Relaxed point defects in Ca4Ta2O9 (P-3c1)

Each is one defect in a periodic cell, named by the atoms that it adds and removes. Nearby atoms may have rearranged, and its site needn't be the most stable one. Unless it was free, the lattice is the bulk crystal's, which may come from another functional.

One interstitial Fe atom (Ca24FeO54Ta12, charge -1, atomic moments summing to 1.2 μB), loosely relaxed in r2SCAN:
91
Lattice="8.4358 4.8704 0 0 9.7409 0 0 0 14.736" pbc="T T T"
Fe 0.757 0.673 0.111
Ca 8.363 8.319 0.344
Ca 5.741 12.95 0.367
Ca 2.805 8.224 0.456
O 4.018 10.039 1.221
O 3.549 3.31 1.274
O 1.168 5.086 1.315
O 3.844 6.275 1.333
O 0.629 8.038 1.342
O 6.242 8.152 1.293
O 6.727 11.054 1.288
O 6.628 4.939 1.461
O 0.483 1.77 1.665
Ta 2.86 4.868 2.161
Ta 5.637 9.746 2.155
Ta 8.425 14.556 2.267
Ca 2.753 1.596 2.712
Ca 0.03 6.431 2.886
Ca 5.629 6.495 2.886
O 2.129 3.567 3.678
O 4.306 4.868 3.707
O 2.105 6.128 3.703
O 4.847 8.471 3.666
O 7.106 9.683 3.687
O 1.47 9.787 3.742
O 4.876 11.007 3.664
O 7.78 13.205 3.832
O 7.556 6.017 3.897
Ca 0.032 3.149 4.424
Ca 2.791 8.114 4.518
Ca 5.637 12.965 4.487
Ta 2.828 4.847 5.208
Ta 5.633 9.704 5.193
Ta 8.414 14.568 5.299
O 1.104 4.635 6.027
O 6.657 8.324 6.036
O 6.3 11.279 6.049
O 0.69 1.556 6.104
O 3.855 3.472 6.068
O 3.51 6.422 6.068
O 1.076 8.335 6.127
O 3.936 9.503 6.066
O 6.735 4.587 6.178
Ca 0.01 6.469 6.971
Ca 5.639 6.468 7.001
Ca 2.832 11.334 6.97
Ca 0.021 3.226 7.688
Ca 2.828 8.097 7.738
Ca 5.636 12.962 7.736
O 1.802 6.22 8.649
O 7.357 9.937 8.618
O 4.603 11.09 8.632
O 2.154 3.276 8.657
O 4.546 5.058 8.679
O 7.45 6.251 8.696
O 4.976 8.143 8.654
O 1.728 9.924 8.692
O 7.77 13.031 8.7
Ta 2.829 4.85 9.509
Ta 5.659 9.737 9.475
Ta 0.023 9.73 9.55
Ca 0.032 6.479 10.217
Ca 5.642 6.51 10.227
Ca 2.85 11.348 10.205
O 3.579 3.587 11.029
O 1.377 4.867 11.026
O 3.564 6.163 11.033
O 6.441 8.476 10.997
O 4.19 9.714 11.017
O 6.372 11.023 10.957
O 0.81 1.25 11.094
O 6.972 4.914 11.054
O 0.762 8.436 11.055
Ca 5.67 12.988 11.818
Ca 0.065 3.229 11.866
Ca 2.839 8.134 11.901
Ta 5.697 9.717 12.518
Ta 2.861 4.91 12.56
Ta 0.008 9.715 12.585
O 7.413 9.606 13.342
O 5.082 11.32 13.347
O 1.816 3.551 13.396
O 4.553 4.642 13.416
O 2.204 6.47 13.433
O 4.692 8.353 13.393
O 7.413 13.164 13.367
O 7.781 6.509 13.497
O 1.783 9.495 13.495
Ca 3.06 1.804 14.231
Ca 0.087 6.541 14.378
Ca 5.632 6.468 14.439

One interstitial Fe atom (Ca24FeO54Ta12, charge +3, atomic moments summing to 1 μB), loosely relaxed in r2SCAN:
91
Lattice="8.4358 4.8704 0 0 9.7409 0 0 0 14.736" pbc="T T T"
Fe 0.006 9.732 0.002
Ca 0.016 3.286 0.395
Ca 2.855 8.077 0.399
Ca 5.582 12.962 0.398
O 0.961 1.216 1.188
O 6.907 5.065 1.184
O 0.603 8.281 1.207
O 3.44 3.258 1.268
O 1.121 5.121 1.268
O 3.895 6.199 1.27
O 6.306 8.138 1.309
O 3.916 9.942 1.31
O 6.67 11.11 1.311
Ta 2.819 4.86 2.132
Ta 5.631 9.729 2.15
Ta 0.016 9.718 2.493
Ca 0.001 6.405 2.861
Ca 5.572 6.524 2.859
Ca 2.887 11.388 2.859
O 2.042 3.6 3.632
O 4.299 4.817 3.631
O 2.117 6.163 3.631
O 4.87 8.47 3.673
O 7.101 9.699 3.673
O 4.921 11.018 3.674
O 7.62 6.1 3.763
O 1.501 9.823 3.765
O 7.778 13.26 3.767
Ca 2.832 8.108 4.534
Ca 8.435 8.114 4.532
Ca 5.626 12.965 4.535
Ta 2.818 4.86 5.179
Ta 5.631 9.73 5.216
Ta 0.004 9.734 5.396
O 3.843 3.49 6.03
O 1.119 4.659 6.028
O 3.493 6.432 6.029
O 0.684 1.577 6.128
O 6.728 4.656 6.128
O 1.039 8.353 6.127
O 6.666 8.365 6.067
O 3.931 9.516 6.066
O 6.295 11.309 6.066
Ca 5.599 6.521 6.996
Ca 8.427 11.312 6.995
Ca 2.864 11.364 6.995
Ca 5.583 3.23 7.747
Ca 0.02 3.282 7.746
Ca 2.849 8.074 7.745
O 7.409 6.241 8.613
O 1.719 9.938 8.612
O 7.764 13.018 8.612
O 2.152 3.285 8.674
O 4.516 5.078 8.674
O 1.782 6.229 8.672
O 4.955 8.162 8.711
O 7.329 9.935 8.712
O 4.605 11.103 8.71
Ta 0.008 9.731 9.345
Ta 2.816 4.864 9.525
Ta 5.63 9.734 9.562
Ca 2.822 1.629 10.205
Ca 0.013 6.48 10.208
Ca 5.616 6.486 10.206
O 0.67 1.335 10.973
O 6.946 4.771 10.975
O 0.827 8.493 10.977
O 3.526 3.576 11.066
O 1.346 4.895 11.067
O 3.577 6.125 11.066
O 6.33 8.43 11.108
O 4.148 9.777 11.109
O 6.406 10.995 11.108
Ca 0.01 3.319 11.878
Ca 2.875 8.071 11.881
Ca 5.56 12.947 11.881
Ta 8.432 4.877 12.245
Ta 2.817 4.865 12.589
Ta 5.629 9.734 12.607
O 1.778 3.484 13.429
O 4.531 4.652 13.43
O 2.142 6.456 13.431
O 7.845 6.312 13.533
O 4.552 8.396 13.47
O 7.326 9.473 13.472
O 5.008 11.336 13.472
O 1.54 9.529 13.555
O 7.486 13.378 13.551
Ca 5.591 6.517 14.339
Ca 8.431 11.308 14.344
Ca 2.865 11.373 14.341

One interstitial Co atom (Ca24CoO54Ta12, charge +3), loosely relaxed in r2SCAN:
91
Lattice="8.4358 4.8704 0 0 9.7409 0 0 0 14.736" pbc="T T T"
Co -0.001 -0.001 0
Ca 5.581 3.235 0.396
Ca 0.009 3.289 0.396
Ca 2.844 8.087 0.396
O 0.948 1.22 1.183
O 6.902 5.082 1.182
O 0.581 8.307 1.183
O 3.43 3.268 1.265
O 1.114 5.134 1.264
O 3.889 6.207 1.265
O 6.298 8.151 1.31
O 3.908 9.95 1.309
O 6.661 11.121 1.309
Ta 2.81 4.87 2.129
Ta 5.623 9.741 2.15
Ta 8.433 4.87 2.49
Ca 5.56 6.537 2.857
Ca 8.429 11.291 2.855
Ca 2.877 11.395 2.856
O 2.033 3.611 3.628
O 4.291 4.827 3.629
O 2.109 6.176 3.628
O 4.864 8.481 3.674
O 7.094 9.715 3.673
O 4.91 11.029 3.674
O 7.609 6.117 3.759
O 1.489 9.834 3.761
O 7.768 13.274 3.76
Ca 2.823 8.121 4.532
Ca 8.426 8.127 4.532
Ca 5.619 12.976 4.533
Ta 2.811 4.871 5.176
Ta 5.623 9.741 5.215
Ta 0 0.001 5.393
O 3.835 3.501 6.028
O 1.112 4.669 6.026
O 3.485 6.443 6.026
O 0.679 1.585 6.124
O 6.723 4.667 6.124
O 1.031 8.361 6.127
O 6.659 8.378 6.067
O 3.923 9.526 6.066
O 6.286 11.32 6.066
Ca 5.593 6.53 6.993
Ca 8.418 11.321 6.994
Ca 2.857 11.373 6.994
Ca 5.577 3.239 7.743
Ca 0.015 3.291 7.742
Ca 2.841 8.082 7.744
O 7.404 6.251 8.61
O 1.71 9.945 8.612
O 7.755 13.028 8.612
O 2.148 3.292 8.671
O 4.51 5.087 8.67
O 1.775 6.234 8.669
O 4.949 8.169 8.71
O 7.323 9.943 8.71
O 4.599 11.111 8.709
Ta 8.435 4.871 9.344
Ta 2.811 4.871 9.521
Ta 5.623 9.741 9.56
Ca 2.816 1.636 10.204
Ca 0.008 6.486 10.204
Ca 5.611 6.491 10.204
O 0.667 1.338 10.976
O 6.944 4.778 10.974
O 0.825 8.494 10.976
O 3.525 3.583 11.061
O 1.34 4.898 11.062
O 3.57 6.131 11.061
O 6.325 8.436 11.106
O 4.142 9.784 11.107
O 6.402 11.001 11.107
Ca 5.558 3.216 11.88
Ca 0.006 3.322 11.878
Ca 2.874 8.075 11.879
Ta 0.001 0 12.246
Ta 2.812 4.87 12.585
Ta 5.624 9.741 12.606
O 1.774 3.49 13.425
O 4.527 4.661 13.426
O 2.137 6.46 13.426
O 4.546 8.404 13.47
O 7.321 9.477 13.471
O 5.003 11.343 13.47
O 7.853 6.303 13.553
O 1.532 9.529 13.553
O 7.486 13.39 13.552
Ca 5.591 6.524 14.339
Ca 8.425 11.322 14.338
Ca 2.854 11.376 14.338

One interstitial Co atom (Ca24CoO54Ta12, charge -1), loosely relaxed in r2SCAN:
91
Lattice="8.4358 4.8704 0 0 9.7409 0 0 0 14.736" pbc="T T T"
Co 0.995 0.586 0.152
Ca 8.414 8.158 0.267
Ca 2.828 8.206 0.412
Ca 5.737 12.955 0.367
O 3.552 3.295 1.292
O 1.136 5.023 1.314
O 3.815 6.263 1.345
O 6.288 8.136 1.302
O 4.002 9.997 1.273
O 6.709 11.071 1.305
O 0.65 8.033 1.365
O 6.622 4.965 1.451
O 0.686 1.641 1.623
Ta 2.832 4.847 2.164
Ta 5.658 9.725 2.156
Ta 8.383 14.536 2.236
Ca 2.801 11.326 2.787
Ca 0.026 6.424 2.89
Ca 5.608 6.488 2.893
O 2.122 3.556 3.691
O 4.298 4.853 3.711
O 2.095 6.114 3.704
O 4.86 8.464 3.678
O 7.106 9.683 3.694
O 1.46 9.751 3.723
O 4.899 11.002 3.684
O 7.582 6.037 3.846
O 7.753 13.219 3.798
Ca 0.025 3.163 4.447
Ca 2.796 8.102 4.511
Ca 5.635 12.965 4.505
Ta 2.83 4.845 5.216
Ta 5.63 9.711 5.204
Ta 8.427 14.576 5.275
O 1.106 4.639 6.036
O 6.659 8.329 6.047
O 0.691 1.556 6.094
O 3.856 3.472 6.08
O 3.513 6.423 6.066
O 1.068 8.338 6.11
O 3.928 9.511 6.065
O 6.306 11.283 6.063
O 6.741 4.604 6.152
Ca 0.015 6.476 6.985
Ca 5.644 6.472 7.018
Ca 2.828 11.341 6.994
Ca 0.015 3.23 7.7
Ca 2.826 8.111 7.735
Ca 5.647 12.972 7.742
O 1.809 6.236 8.649
O 7.355 9.943 8.632
O 4.602 11.11 8.641
O 2.149 3.289 8.661
O 4.551 5.068 8.681
O 7.45 6.258 8.704
O 4.969 8.155 8.663
O 1.734 9.933 8.699
O 7.787 13.033 8.684
Ta 2.833 4.863 9.506
Ta 5.652 9.749 9.484
Ta 0.022 9.728 9.564
Ca 0.028 6.502 10.222
Ca 5.657 6.51 10.249
Ca 2.841 11.362 10.215
O 3.58 3.599 11.032
O 1.376 4.888 11.015
O 6.977 4.885 11.038
O 3.57 6.171 11.034
O 6.415 8.496 10.997
O 4.185 9.741 11.025
O 6.375 11.034 10.974
O 0.799 1.264 11.098
O 0.743 8.461 11.07
Ca 0.041 3.252 11.823
Ca 5.676 12.997 11.839
Ca 2.829 8.148 11.871
Ta 2.849 4.92 12.549
Ta 5.691 9.726 12.53
Ta 8.43 4.919 12.64
O 7.537 6.534 13.291
O 1.787 3.57 13.373
O 4.522 4.624 13.433
O 2.197 6.481 13.43
O 4.659 8.379 13.403
O 1.796 9.511 13.432
O 7.402 9.59 13.356
O 5.088 11.33 13.372
O 7.429 13.2 13.4
Ca 3.049 1.85 14.226
Ca 0.075 6.511 14.389
Ca 5.575 6.479 14.418

One interstitial Co atom (Ca24CoO54Ta12, charge -3), loosely relaxed in r2SCAN:
91
Lattice="8.4358 4.8704 0 0 9.7409 0 0 0 14.736" pbc="T T T"
Co 1.063 0.68 0.24
Ca 8.364 8.078 0.179
Ca 5.745 12.95 0.376
Ca 2.763 8.235 0.522
O 4.074 10.026 1.202
O 3.548 3.289 1.266
O 1.121 4.971 1.324
O 6.255 8.115 1.284
O 6.721 11.053 1.304
O 6.623 4.952 1.411
O 3.781 6.252 1.379
O 0.608 7.923 1.389
O 0.558 1.772 1.716
Ta 5.664 9.706 2.14
Ta 2.811 4.809 2.161
Ta 0.026 9.658 2.204
Ca 2.753 11.266 2.669
Ca 0.018 6.393 2.9
Ca 5.638 6.446 2.857
O 2.168 3.516 3.703
O 4.311 4.846 3.726
O 2.087 6.085 3.728
O 4.852 8.434 3.666
O 7.116 9.644 3.703
O 4.895 10.975 3.678
O 1.476 9.754 3.779
O 7.786 13.179 3.846
O 7.564 5.992 3.888
Ca 0.055 3.106 4.39
Ca 2.795 8.083 4.524
Ca 5.643 12.944 4.491
Ta 2.851 4.827 5.216
Ta 5.64 9.687 5.185
Ta 8.422 14.55 5.274
O 1.117 4.617 6.028
O 6.669 8.306 6.039
O 0.693 1.549 6.104
O 3.875 3.455 6.094
O 3.527 6.405 6.08
O 1.098 8.328 6.145
O 3.943 9.487 6.068
O 6.312 11.26 6.056
O 6.735 4.577 6.178
Ca 0.029 6.471 6.966
Ca 5.664 6.467 7.031
Ca 2.826 11.32 6.971
Ca 0.028 3.218 7.679
Ca 2.821 8.126 7.759
Ca 5.659 12.972 7.752
O 2.167 3.299 8.646
O 1.813 6.237 8.633
O 7.366 9.958 8.608
O 4.596 11.115 8.614
O 4.57 5.081 8.682
O 7.471 6.29 8.726
O 4.981 8.163 8.653
O 1.741 9.956 8.708
O 7.817 13.033 8.682
Ta 2.846 4.872 9.499
Ta 5.663 9.765 9.464
Ta 0.017 9.72 9.614
Ca 0.039 6.521 10.229
Ca 2.848 11.372 10.202
Ca 5.672 6.538 10.289
O 6.358 11.084 10.929
O 3.607 3.615 11.014
O 1.38 4.883 10.984
O 6.977 4.892 10.989
O 3.553 6.204 11.018
O 6.434 8.549 10.958
O 4.181 9.741 11.003
O 0.837 1.275 11.149
O 0.752 8.479 11.091
Ca 0.032 3.262 11.83
Ca 2.807 8.179 11.935
Ca 5.722 13.039 11.874
Ta 2.85 4.934 12.539
Ta 5.683 9.749 12.514
Ta 0.021 0.181 12.757
O 7.277 6.605 13.127
O 7.402 9.649 13.314
O 5.074 11.353 13.341
O 1.748 3.637 13.36
O 4.503 4.611 13.436
O 2.213 6.482 13.443
O 4.672 8.406 13.386
O 1.82 9.438 13.549
O 7.442 13.27 13.454
Ca 2.99 1.843 14.145
Ca 0.081 6.529 14.397
Ca 5.51 6.469 14.428

One interstitial Co atom (Ca24CoO54Ta12, charge -2, atomic moments summing to 0.7 μB), loosely relaxed in r2SCAN:
91
Lattice="8.4358 4.8704 0 0 9.7409 0 0 0 14.736" pbc="T T T"
Co 1.028 0.628 0.181
Ca 8.392 8.128 0.221
Ca 5.747 12.96 0.369
Ca 2.795 8.213 0.461
O 4.026 10.013 1.243
O 3.551 3.292 1.283
O 1.128 4.995 1.319
O 6.269 8.131 1.293
O 6.709 11.06 1.303
O 6.627 4.968 1.416
O 3.796 6.258 1.364
O 0.626 7.963 1.373
O 0.623 1.708 1.648
Ta 5.656 9.717 2.149
Ta 2.821 4.83 2.164
Ta 8.425 14.527 2.217
Ca 2.772 11.299 2.734
Ca 0.019 6.41 2.893
Ca 5.627 6.466 2.872
O 2.142 3.535 3.703
O 4.302 4.851 3.718
O 2.088 6.096 3.718
O 4.856 8.447 3.674
O 7.105 9.668 3.697
O 4.889 10.989 3.683
O 1.471 9.75 3.752
O 7.765 13.203 3.816
O 7.582 6.022 3.862
Ca 0.035 3.143 4.428
Ca 2.794 8.09 4.516
Ca 5.639 12.956 4.498
Ta 2.838 4.835 5.219
Ta 5.632 9.7 5.196
Ta 8.425 14.566 5.27
O 1.11 4.629 6.038
O 6.663 8.32 6.043
O 0.691 1.554 6.1
O 3.865 3.464 6.088
O 3.519 6.415 6.074
O 1.08 8.333 6.126
O 3.933 9.5 6.067
O 6.308 11.273 6.06
O 6.738 4.591 6.16
Ca 0.021 6.475 6.978
Ca 5.654 6.469 7.021
Ca 2.825 11.331 6.984
Ca 0.021 3.224 7.695
Ca 2.823 8.118 7.745
Ca 5.654 12.973 7.746
O 1.81 6.238 8.646
O 7.363 9.951 8.623
O 4.6 11.113 8.627
O 2.158 3.294 8.655
O 4.56 5.075 8.682
O 7.457 6.27 8.712
O 4.975 8.159 8.655
O 1.737 9.943 8.705
O 7.796 13.035 8.691
Ta 2.839 4.866 9.504
Ta 5.657 9.756 9.473
Ta 0.022 9.728 9.593
Ca 0.034 6.513 10.229
Ca 2.848 11.367 10.211
Ca 5.663 6.524 10.264
O 3.597 3.607 11.023
O 1.379 4.885 11.001
O 6.984 4.903 11.026
O 3.564 6.184 11.029
O 6.424 8.521 10.976
O 4.184 9.737 11.011
O 6.365 11.056 10.952
O 0.823 1.273 11.115
O 0.745 8.473 11.087
Ca 0.035 3.251 11.827
Ca 2.82 8.16 11.902
Ca 5.706 13.02 11.855
Ta 2.851 4.924 12.545
Ta 5.688 9.734 12.522
Ta 0.016 0.112 12.698
O 7.405 6.58 13.22
O 7.403 9.62 13.333
O 1.773 3.595 13.363
O 4.511 4.611 13.437
O 2.207 6.476 13.438
O 4.665 8.392 13.398
O 5.083 11.34 13.354
O 7.435 13.229 13.429
O 1.822 9.461 13.489
Ca 3.03 1.846 14.192
Ca 0.074 6.524 14.391
Ca 5.549 6.471 14.425

One interstitial Co atom (Ca24CoO54Ta12, atomic moments summing to 1 μB), loosely relaxed in r2SCAN:
91
Lattice="8.4358 4.8704 0 0 9.7409 0 0 0 14.736" pbc="T T T"
Co 0.987 9.583 0.135
Ca 8.385 8.137 0.321
Ca 3.048 8.057 0.395
Ca 5.663 12.956 0.359
O 0.926 1.419 1.304
O 3.511 3.273 1.332
O 1.098 5.034 1.321
O 0.61 8.12 1.302
O 6.249 8.144 1.312
O 3.948 9.983 1.308
O 6.673 11.096 1.308
O 6.602 5.03 1.41
O 3.841 6.192 1.352
Ta 2.791 4.827 2.187
Ta 5.633 9.745 2.173
Ta 8.316 4.855 2.26
Ca 5.561 6.499 2.919
Ca 2.787 11.331 2.855
Ca 8.425 11.345 2.872
O 2.062 3.566 3.7
O 4.249 4.861 3.731
O 2.052 6.132 3.701
O 4.837 8.481 3.691
O 1.422 9.747 3.701
O 7.076 9.735 3.697
O 4.87 11.018 3.693
O 7.676 13.292 3.749
O 7.622 6.143 3.759
Ca 5.588 3.239 4.526
Ca 2.766 8.117 4.52
Ca 8.413 8.112 4.513
Ta 2.787 4.87 5.237
Ta 5.583 9.739 5.225
Ta 8.401 4.87 5.267
O 0.656 1.578 6.088
O 3.809 3.496 6.092
O 1.07 4.664 6.066
O 6.698 4.661 6.1
O 3.457 6.452 6.076
O 1.001 8.362 6.09
O 6.614 8.359 6.061
O 3.878 9.542 6.069
O 6.263 11.312 6.077
Ca 2.789 1.63 7.028
Ca 5.587 6.497 7.019
Ca 8.4 11.358 7.011
Ca 5.594 3.253 7.75
Ca 2.782 8.116 7.742
Ca 8.404 8.119 7.737
O 7.365 6.244 8.642
O 2.092 3.298 8.7
O 4.486 5.073 8.692
O 1.761 6.251 8.682
O 4.916 8.167 8.671
O 1.681 9.945 8.662
O 7.308 9.95 8.664
O 4.559 11.13 8.68
O 7.727 13.031 8.664
Ta 2.781 4.874 9.537
Ta 8.405 4.882 9.495
Ta 5.599 9.751 9.508
Ca 5.608 6.51 10.239
Ca 8.404 11.39 10.231
Ca 2.77 1.609 10.259
O 0.648 1.318 10.972
O 6.908 4.854 11.019
O 0.716 8.492 11.029
O 6.362 8.484 11.023
O 4.143 9.73 11.036
O 6.333 11.019 11.026
O 3.495 3.591 11.07
O 1.323 4.927 11.07
O 3.547 6.145 11.065
Ca 5.589 3.234 11.849
Ca 2.796 8.128 11.848
Ca 8.433 8.151 11.835
Ta 8.359 4.907 12.519
Ta 2.802 4.895 12.586
Ta 5.631 9.729 12.554
O 1.79 9.779 13.188
O 7.642 6.505 13.33
O 1.749 3.535 13.431
O 4.493 4.635 13.446
O 2.163 6.491 13.448
O 4.627 8.331 13.407
O 7.334 9.566 13.403
O 4.964 11.308 13.409
O 7.381 13.191 13.361
Ca 2.907 1.738 14.355
Ca 5.633 6.425 14.393
Ca 0.027 6.493 14.361

One interstitial Co atom (Ca24CoO54Ta12, charge +2, atomic moments summing to 2.9 μB), loosely relaxed in r2SCAN:
91
Lattice="8.4358 4.8704 0 0 9.7409 0 0 0 14.736" pbc="T T T"
Co 8.434 4.871 0
Ca 5.585 3.234 0.391
Ca 0.008 3.283 0.376
Ca 2.837 8.09 0.382
O 0.957 1.274 1.277
O 3.451 3.273 1.278
O 1.107 5.101 1.279
O 6.813 5.05 1.318
O 3.865 6.223 1.282
O 6.302 8.149 1.306
O 0.644 8.225 1.321
O 3.907 9.942 1.303
O 6.655 11.119 1.311
Ta 2.809 4.866 2.139
Ta 5.619 9.736 2.15
Ta 8.425 14.581 2.481
Ca 5.58 6.515 2.863
Ca 8.434 11.297 2.866
Ca 2.848 11.383 2.854
O 2.043 3.601 3.647
O 4.286 4.833 3.646
O 2.099 6.159 3.649
O 4.86 8.475 3.671
O 7.09 9.706 3.673
O 4.903 11.024 3.671
O 7.61 6.099 3.809
O 1.48 9.835 3.801
O 7.771 13.26 3.806
Ca 2.81 8.118 4.524
Ca 8.428 8.113 4.527
Ca 5.62 12.976 4.528
Ta 2.809 4.868 5.186
Ta 5.621 9.736 5.21
Ta 8.434 4.876 5.398
O 3.837 3.497 6.037
O 1.107 4.664 6.034
O 3.485 6.442 6.034
O 0.676 1.593 6.143
O 6.716 4.659 6.137
O 1.039 8.359 6.135
O 6.656 8.374 6.066
O 3.922 9.521 6.063
O 6.283 11.314 6.062
Ca 5.597 6.524 6.995
Ca 8.419 11.327 6.989
Ca 2.854 11.369 6.993
Ca 5.581 3.243 7.744
Ca 0.015 3.284 7.748
Ca 2.837 8.087 7.741
O 7.395 6.253 8.601
O 1.718 9.953 8.599
O 7.758 13.019 8.592
O 2.151 3.298 8.673
O 4.512 5.09 8.673
O 1.778 6.237 8.67
O 4.949 8.17 8.702
O 7.327 9.947 8.701
O 4.597 11.115 8.698
Ta 0 9.736 9.338
Ta 2.814 4.876 9.526
Ta 5.625 9.744 9.55
Ca 2.815 1.635 10.208
Ca 0.006 6.499 10.208
Ca 5.624 6.494 10.212
O 0.663 1.352 10.929
O 6.955 4.776 10.934
O 0.825 8.513 10.927
O 3.531 3.588 11.065
O 1.345 4.906 11.062
O 3.575 6.137 11.065
O 6.335 8.452 11.087
O 4.149 9.779 11.09
O 6.391 11.011 11.089
Ca 5.586 3.229 11.882
Ca 0.001 3.315 11.87
Ca 2.855 8.097 11.873
Ta 0.01 0.031 12.254
Ta 2.815 4.876 12.585
Ta 5.625 9.745 12.596
O 1.779 3.493 13.425
O 4.527 4.67 13.432
O 7.79 6.386 13.415
O 2.132 6.462 13.43
O 1.621 9.561 13.417
O 4.57 8.389 13.454
O 7.327 9.511 13.456
O 4.983 11.338 13.458
O 7.477 13.338 13.458
Ca 2.849 11.377 14.344
Ca 5.597 6.521 14.353
Ca 8.426 11.328 14.359

One interstitial Co atom (Ca24CoO54Ta12, charge +4, atomic moments summing to 1 μB), loosely relaxed in r2SCAN:
91
Lattice="8.4358 4.8704 0 0 9.7409 0 0 0 14.736" pbc="T T T"
Co 8.435 4.871 0.002
Ca 5.569 3.227 0.407
Ca 0.007 3.305 0.408
Ca 2.856 8.082 0.397
O 0.931 1.206 1.164
O 6.917 5.08 1.172
O 0.569 8.331 1.158
O 3.417 3.264 1.26
O 1.114 5.149 1.26
O 3.896 6.202 1.262
O 6.29 8.148 1.311
O 3.904 9.959 1.309
O 6.67 11.118 1.309
Ta 2.81 4.87 2.125
Ta 5.62 9.743 2.144
Ta 8.421 4.877 2.529
Ca 5.543 6.55 2.867
Ca 8.425 11.269 2.867
Ca 2.896 11.405 2.866
O 2.024 3.614 3.618
O 4.291 4.821 3.62
O 2.113 6.18 3.619
O 4.852 8.494 3.667
O 7.087 9.7 3.667
O 4.925 11.033 3.667
O 7.595 6.119 3.764
O 1.489 9.844 3.754
O 7.772 13.265 3.755
Ca 2.822 8.121 4.535
Ca 8.426 8.13 4.537
Ca 5.617 12.976 4.536
Ta 2.812 4.871 5.171
Ta 5.621 9.742 5.216
Ta 8.435 4.871 5.412
O 3.834 3.502 6.021
O 1.113 4.67 6.019
O 3.486 6.443 6.018
O 0.677 1.587 6.126
O 6.722 4.663 6.126
O 1.033 8.362 6.127
O 6.654 8.376 6.061
O 3.921 9.53 6.06
O 6.29 11.318 6.059
Ca 5.588 6.53 6.991
Ca 8.422 11.316 6.991
Ca 2.859 11.379 6.991
Ca 5.574 3.232 7.741
Ca 0.012 3.296 7.741
Ca 2.847 8.082 7.741
O 7.403 6.25 8.605
O 1.711 9.946 8.606
O 7.756 13.027 8.606
O 2.144 3.292 8.672
O 4.515 5.082 8.671
O 1.779 6.237 8.669
O 4.948 8.169 8.715
O 7.321 9.941 8.713
O 4.601 11.11 8.712
Ta 0 -0.001 9.323
Ta 2.813 4.87 9.513
Ta 5.623 9.741 9.561
Ca 2.815 1.63 10.194
Ca 0.005 6.487 10.193
Ca 5.618 6.491 10.196
O 0.661 1.345 10.982
O 6.947 4.768 10.983
O 0.839 8.494 10.973
O 3.509 3.578 11.068
O 1.348 4.913 11.068
O 3.583 6.117 11.068
O 6.318 8.433 11.117
O 4.146 9.793 11.117
O 6.411 10.994 11.117
Ca 5.544 3.205 11.872
Ca 0.005 3.34 11.87
Ca 2.891 8.067 11.871
Ta 0.013 9.735 12.21
Ta 2.814 4.869 12.597
Ta 5.624 9.742 12.615
O 1.763 3.492 13.429
O 4.532 4.652 13.43
O 2.145 6.465 13.428
O 4.538 8.41 13.476
O 7.32 9.463 13.478
O 5.017 11.348 13.478
O 7.864 6.279 13.582
O 1.516 9.533 13.569
O 7.505 13.406 13.577
Ca 5.577 6.53 14.341
Ca 8.428 11.306 14.329
Ca 2.866 11.384 14.331
